Relaxed structures: Pm-3m PaIr3(110) on Pm-3m MgAu(110)

2 cells of PaIr3(110) on 3 of MgAu(110), with [1-10] along [1-11]; the film is strained by −1.6% and −1.6% in the plane and +1.8% along its normal. The learned potential PET-MAD placed the film on the substrate, for up to three pairs of terminations. DFT then relaxed up to 6 Å on each side of the interface, with the rest of the substrate held and the rest of the film rigid, and the same atoms of each slab alone.

The interface (15 Au, 30 Ir, 15 Mg and 10 Pa atoms), relaxed in r2SCAN+rVV10:
70
Lattice="3.2533 4.6009 0 -6.5066 4.6009 0 0 0 38.4" pbc="T T F"
Mg -0.001 0 7.013
Mg -3.254 4.601 7.013
Mg -0.001 4.601 7.013
Au -1.626 2.298 7.177
Au -4.88 6.899 7.177
Au -1.626 6.899 7.177
Mg -0.002 2.301 9.373
Au -4.883 4.6 9.369
Au -1.63 4.6 9.369
Au 1.623 4.6 9.369
Mg -3.255 6.902 9.373
Mg -0.002 6.902 9.373
Mg 0 0 11.665
Au -1.627 2.3 11.665
Au 1.627 2.3 11.665
Mg -3.253 4.601 11.665
Mg 0 4.601 11.665
Au -1.627 6.901 11.665
Mg -0.158 2.193 13.925
Mg -3.204 2.355 13.978
Au -1.601 4.663 14.043
Mg -3.106 7.064 13.957
Au 1.393 4.564 14.084
Au -4.622 4.739 14.096
Au 1.517 2.411 15.938
Mg -6.456 4.571 16.183
Au -1.286 7.394 16.242
Au -1.929 1.679 16.455
Mg -0.398 3.956 16.787
Mg -3.206 5.399 16.778
Ir 0.623 1.365 18.372
Ir -2.624 3.51 18.399
Ir 2.157 3.518 18.387
Ir -1.053 5.857 18.418
Pa -1.877 8.192 19.6
Pa 1.418 5.835 19.673
Ir -3.481 5.853 19.743
Ir -0.245 3.577 19.794
Ir 0.581 1.25 21.206
Ir -2.686 3.553 21.205
Ir 2.225 3.572 21.212
Ir -1.041 5.884 21.209
Pa -0.23 3.568 22.622
Pa -3.482 5.861 22.615
Ir 1.401 5.866 22.631
Ir -1.856 8.164 22.616
Ir 0.584 1.263 24.071
Ir -2.669 3.564 24.071
Ir 2.211 3.564 24.073
Ir -1.042 5.864 24.073
Ir -0.228 3.563 25.529
Ir -3.481 5.864 25.529
Pa 1.398 5.864 25.529
Pa -1.855 8.164 25.529
Ir 0.584 1.262 26.996
Ir -2.669 3.563 26.996
Ir 2.211 3.563 26.994
Ir -1.042 5.863 26.994
Pa -0.231 3.559 28.482
Pa -3.484 5.859 28.482
Ir 1.398 5.86 28.484
Ir -1.855 8.161 28.484
Ir 0.557 1.224 30.029
Ir -2.696 3.525 30.029
Ir 2.235 3.595 30.03
Ir -1.018 5.895 30.03
Ir -0.234 3.559 31.276
Ir -3.487 5.86 31.276
Pa 1.397 5.856 31.363
Pa -1.857 8.156 31.363

The strained slab of Pm-3m PaIr3(110) alone (30 Ir and 10 Pa atoms), relaxed in r2SCAN+rVV10:
40
Lattice="3.2533 4.6009 0 -6.5066 4.6009 0 0 0 26.88" pbc="T T F"
Ir 0.614 1.306 7.029
Ir 2.2 3.548 7.029
Ir -2.639 3.606 7.029
Ir -1.053 5.849 7.029
Pa 1.407 5.878 8.141
Pa -1.846 8.178 8.141
Ir -0.22 3.577 8.375
Ir -3.473 5.878 8.375
Ir 0.584 1.263 9.762
Ir -2.669 3.564 9.762
Ir 2.23 3.591 9.762
Ir -1.023 5.892 9.762
Pa -0.219 3.578 11.182
Pa -3.473 5.878 11.182
Ir 1.407 5.878 11.157
Ir -1.846 8.178 11.157
Ir 0.593 1.277 12.615
Ir -2.66 3.578 12.615
Ir 2.221 3.578 12.617
Ir -1.032 5.878 12.617
Ir -0.219 3.577 14.073
Ir -3.472 5.878 14.073
Pa 1.408 5.878 14.074
Pa -1.846 8.178 14.074
Ir 0.594 1.276 15.54
Ir -2.659 3.577 15.54
Ir 2.22 3.577 15.539
Ir -1.033 5.877 15.539
Pa -0.221 3.573 17.026
Pa -3.475 5.873 17.026
Ir 1.407 5.874 17.028
Ir -1.846 8.175 17.028
Ir 0.567 1.238 18.573
Ir -2.687 3.539 18.573
Ir 2.244 3.608 18.574
Ir -1.009 5.909 18.574
Ir -0.225 3.573 19.82
Ir -3.478 5.874 19.82
Pa 1.406 5.87 19.907
Pa -1.847 8.17 19.907

The interface (15 Au, 30 Ir, 15 Mg and 10 Pa atoms), relaxed in r2SCAN+rVV10:
70
Lattice="3.2533 4.6009 0 -6.5066 4.6009 0 0 0 38.4" pbc="T T F"
Mg -0.001 0 6.568
Mg -3.254 4.601 6.568
Mg -0.001 4.601 6.568
Au -1.626 2.298 6.731
Au -4.88 6.899 6.731
Au -1.626 6.899 6.731
Mg -0.002 2.301 8.927
Au -4.883 4.6 8.924
Au -1.63 4.6 8.924
Au 1.623 4.6 8.924
Mg -3.255 6.902 8.927
Mg -0.002 6.902 8.927
Mg 0 0 11.219
Au -1.627 2.3 11.219
Au 1.627 2.3 11.219
Mg -3.253 4.601 11.219
Mg 0 4.601 11.219
Au -1.627 6.901 11.219
Mg -3.162 2.342 13.42
Mg -0.036 2.278 13.476
Mg -3.354 6.835 13.549
Au -5.042 4.543 13.608
Au -1.541 4.645 13.574
Au 1.608 4.545 13.809
Au -1.393 6.656 15.553
Au -1.589 2.734 15.709
Au 1.25 2.169 15.872
Mg -3.319 4.787 15.852
Mg -3.129 8.56 16.247
Mg 0.434 4.834 16.446
Ir -0.659 1.344 17.779
Ir -4.103 3.251 17.828
Pa -4.656 5.961 18.912
Pa -1.498 3.643 18.971
Ir 0.198 5.803 19.109
Ir -3.1 8.255 19.129
Ir -0.651 1.281 20.515
Ir 0.949 3.541 20.507
Ir -3.917 3.588 20.512
Ir -2.306 5.865 20.451
Ir -1.505 3.557 21.94
Pa 0.129 5.846 21.939
Ir -4.737 5.853 21.938
Pa -3.123 8.152 21.951
Ir -0.684 1.25 23.403
Ir -3.937 3.55 23.403
Ir 0.942 3.55 23.401
Ir -2.311 5.851 23.401
Pa -1.497 3.55 24.86
Pa -4.75 5.85 24.86
Ir 0.13 5.85 24.859
Ir -3.123 8.151 24.859
Ir -0.684 1.25 26.317
Ir -3.938 3.55 26.317
Ir 0.943 3.55 26.319
Ir -2.31 5.851 26.319
Ir -1.496 3.55 27.825
Pa 0.121 5.838 27.786
Ir -4.749 5.851 27.825
Pa -3.132 8.138 27.786
Ir -0.646 1.301 29.224
Ir -3.899 3.601 29.224
Ir 0.928 3.526 29.286
Ir -2.325 5.826 29.286
Ir 0.153 5.879 30.588
Ir -3.1 8.18 30.588
Pa -1.41 3.672 30.931
Pa -4.664 5.973 30.931
Ir -0.695 1.223 31.839
Ir -3.948 3.523 31.839

The strained slab of Pm-3m PaIr3(110) alone (30 Ir and 10 Pa atoms), relaxed in r2SCAN+rVV10:
40
Lattice="3.2533 4.6009 0 -6.5066 4.6009 0 0 0 28" pbc="T T F"
Ir -0.736 1.159 7.057
Ir -3.989 3.46 7.057
Pa -1.439 3.618 8.001
Pa -4.692 5.919 8.001
Ir 0.135 5.843 8.322
Ir -3.118 8.144 8.322
Ir 0.92 3.503 9.612
Ir -2.333 5.803 9.612
Ir -0.677 1.244 9.682
Ir -3.93 3.545 9.682
Ir -1.507 3.521 11.054
Ir -4.76 5.822 11.054
Pa 0.112 5.811 11.104
Pa -3.141 8.111 11.104
Ir -0.697 1.215 12.544
Ir -3.951 3.515 12.544
Ir 0.928 3.515 12.542
Ir -2.325 5.816 12.542
Pa -1.511 3.514 14
Pa -4.764 5.815 14
Ir 0.116 5.815 13.999
Ir -3.137 8.115 13.999
Ir -0.698 1.215 15.457
Ir -3.952 3.515 15.457
Ir 0.929 3.515 15.459
Ir -2.324 5.816 15.459
Pa 0.107 5.802 16.927
Pa -3.146 8.102 16.927
Ir -1.51 3.515 16.965
Ir -4.763 5.816 16.965
Ir -0.66 1.266 18.364
Ir 0.914 3.49 18.427
Ir -3.913 3.566 18.364
Ir -2.339 5.791 18.427
Ir 0.139 5.844 19.728
Ir -3.114 8.144 19.728
Pa -1.424 3.637 20.072
Pa -4.678 5.937 20.072
Ir -0.708 1.188 20.979
Ir -3.962 3.488 20.979

The interface (15 Au, 30 Ir, 15 Mg and 10 Pa atoms), relaxed in r2SCAN+rVV10:
70
Lattice="3.2533 4.6009 0 -6.5066 4.6009 0 0 0 38.4" pbc="T T F"
Mg -0.001 0 6.774
Mg -3.254 4.601 6.774
Mg -0.001 4.601 6.774
Au -1.626 2.298 6.938
Au -4.88 6.899 6.938
Au -1.626 6.899 6.938
Mg -0.002 2.301 9.133
Au -4.883 4.6 9.13
Au -1.63 4.6 9.13
Au 1.623 4.6 9.13
Mg -3.255 6.902 9.133
Mg -0.002 6.902 9.133
Mg 0 0 11.426
Au -1.627 2.3 11.426
Au 1.627 2.3 11.426
Mg -3.253 4.601 11.426
Mg 0 4.601 11.426
Au -1.627 6.901 11.426
Mg 0.064 2.404 13.675
Au 1.772 4.699 13.707
Mg -0.07 6.818 13.669
Au -4.902 4.633 13.755
Au -1.846 4.556 13.875
Mg -3.264 6.967 13.89
Mg 0.102 4.697 15.819
Au -1.435 2.288 15.915
Au 1.465 2.226 16.144
Mg -3.802 3.795 16.198
Au -2.153 6.189 16.301
Mg 2.551 4.741 17.63
Ir 0.16 6.235 18.087
Pa -0.545 3.439 18.702
Pa -3.779 5.801 18.743
Ir -1.92 7.973 18.69
Ir 0.338 1.151 20.076
Ir 1.959 3.442 20.083
Ir -2.915 3.438 20.171
Ir -1.33 5.726 20.217
Pa 1.152 5.726 21.525
Ir -0.468 3.419 21.595
Ir -3.749 5.747 21.636
Pa -2.13 8.056 21.617
Ir 0.319 1.14 23.074
Ir -2.918 3.425 23.062
Ir 1.942 3.44 23.075
Ir -1.289 5.732 23.064
Pa -0.487 3.433 24.506
Pa -3.74 5.734 24.506
Ir 1.14 5.734 24.505
Ir -2.113 8.034 24.505
Ir 0.325 1.134 25.964
Ir -2.928 3.434 25.964
Ir 1.953 3.434 25.966
Ir -1.3 5.734 25.966
Ir -0.487 3.433 27.438
Ir -3.741 5.733 27.438
Pa 1.139 5.729 27.431
Pa -2.114 8.03 27.431
Ir 0.337 1.146 28.87
Ir -2.917 3.446 28.87
Ir 1.941 3.413 28.869
Ir -1.312 5.713 28.869
Ir 1.139 5.728 30.267
Ir -2.115 8.028 30.267
Pa -0.491 3.423 30.514
Pa -3.744 5.724 30.514
Ir 0.283 1.059 31.61
Ir -2.97 3.359 31.61
Ir 1.991 3.483 31.607
Ir -1.262 5.784 31.607

The strained slab of Pm-3m PaIr3(110) alone (30 Ir and 10 Pa atoms), relaxed in r2SCAN+rVV10:
40
Lattice="3.2533 4.6009 0 -6.5066 4.6009 0 0 0 26.88" pbc="T T F"
Pa -0.472 3.44 7.023
Pa -3.725 5.741 7.023
Ir 1.155 5.741 7.203
Ir -2.099 8.041 7.203
Ir 0.361 1.168 8.34
Ir 1.948 3.412 8.34
Ir -2.893 3.468 8.34
Ir -1.305 5.713 8.34
Ir -0.472 3.44 9.891
Ir -3.726 5.741 9.891
Pa 1.155 5.741 9.913
Pa -2.099 8.041 9.913
Ir 0.348 1.149 11.371
Ir -2.906 3.45 11.371
Ir 1.962 3.432 11.371
Ir -1.292 5.732 11.371
Pa -0.472 3.441 12.807
Pa -3.725 5.741 12.807
Ir 1.155 5.741 12.806
Ir -2.098 8.041 12.806
Ir 0.34 1.141 14.264
Ir -2.913 3.441 14.264
Ir 1.968 3.441 14.266
Ir -1.285 5.742 14.266
Ir -0.472 3.44 15.739
Ir -3.726 5.741 15.739
Pa 1.154 5.737 15.732
Pa -2.099 8.037 15.732
Ir 0.352 1.153 17.171
Ir 1.956 3.42 17.169
Ir -2.902 3.453 17.171
Ir -1.297 5.721 17.169
Ir 1.154 5.735 18.567
Ir -2.1 8.035 18.567
Pa -0.476 3.43 18.814
Pa -3.729 5.731 18.814
Ir 0.298 1.066 19.91
Ir -2.955 3.366 19.91
Ir 2.006 3.49 19.908
Ir -1.247 5.791 19.908
